Relaxed structures from a DFT study of these cases:
- a (001) superlattice of rock-salt MgO and BeO; 2 and 1 cation planes in turn, stress-free
- wurtzite BeO; stress-free

They can include metastable forms, forms that only their symmetry keeps from distorting, and reference structures, such as a clean host or a free molecule. Many lattices were held, and may come from another functional. Learned potentials proposed many of the starting structures, and made any amorphous part.

A crystal, started in the rock salt structure (BeMg2O3), loosely relaxed in PBEsol with the lattice free:
{"group": "Cc", "cell": {"a": 4.082, "b": 4.081, "c": 13.23, "beta": 91.54}, "sites": [["Be", "4a", 0.3407, 0.3427, 0.1393], ["Mg", "4a", 0.2437, 0.2704, 0.8223], ["Mg", "4a", 0.2596, 0.2263, 0.5008], ["O", "4a", 0.1871, 0.3135, 0.6699], ["O", "4a", 0.244, 0.2278, 0.349], ["O", "4a", 0.2566, 0.2689, 0.0222]]}

A crystal, started in the rock salt structure (4 Be, 8 Mg and 12 O atoms), loosely relaxed in PBEsol with the lattice free:
24
Lattice="4.1156 0.0329 -0.0258 0.0329 4.1534 -0.0433 -0.077 -0.1297 12.8326" pbc="T T T"
O 4.088 0.029 1.914
O 2.026 2.091 1.903
Mg 2.019 0.008 2.204
Mg 4.097 2.099 2.169
O 2.25 0.21 4.197
O 3.89 2.284 4.168
Be 2.443 1.719 4.52
Be 3.731 3.799 4.487
O -0.026 -0.054 6.083
O 2.074 2.043 6.054
Mg 0.053 2.006 6.299
Mg 2.029 4.099 6.263
O 2.054 -0.022 8.314
O 0.027 2.037 8.306
Mg -0.011 -0.047 8.608
Mg 2.077 2.047 8.57
O 0.194 0.167 10.621
O 2.271 2.261 10.584
Be 3.702 1.639 10.94
Be 1.662 3.7 10.928
O 4.015 1.965 12.492
O 1.977 4.026 12.481
Mg 1.934 1.925 12.729
Mg 4.011 4.017 12.696

A crystal, started in the rock salt structure (BeMg2O3), relaxed in PBEsol with the lattice free:
{"group": "Cc", "cell": {"a": 12.377, "b": 4.178, "c": 4.227, "beta": 90.82}, "sites": [["Be", "4a", 0.1097, 0.3459, 0.9474], ["Mg", "4a", 0.2501, 0.237, 0.5222], ["Mg", "4a", 0.4272, 0.2537, 0.0307], ["O", "4a", 0.0871, 0.3068, 0.585], ["O", "4a", 0.2351, 0.2509, 0.0285], ["O", "4a", 0.4121, 0.2515, 0.5333]]}

A crystal, started in the rock salt structure (BeMg2O3), relaxed in r2SCAN+rVV10 with the lattice free:
{"group": "Cc", "cell": {"a": 12.392, "b": 4.147, "c": 4.204, "beta": 90.93}, "sites": [["Be", "4a", 0.1107, 0.3474, 0.9448], ["Mg", "4a", 0.2503, 0.2367, 0.5229], ["Mg", "4a", 0.4272, 0.2535, 0.0323], ["O", "4a", 0.087, 0.3062, 0.5843], ["O", "4a", 0.235, 0.2516, 0.0284], ["O", "4a", 0.411, 0.2512, 0.5344]]}

A crystal, started in the rock salt structure (BeMg2O3), relaxed in LDA with the lattice free:
{"group": "Cmc2_1", "cell": {"a": 11.387, "b": 4.266, "c": 4.241}, "sites": [["Be", "4a", 0, 0.3363, 0.458], ["Mg", "8b", 0.1633, 0.2376, 0.0207], ["O", "4a", 0, 0.3138, 0.0871], ["O", "8b", 0.1564, 0.2446, 0.5303]]}
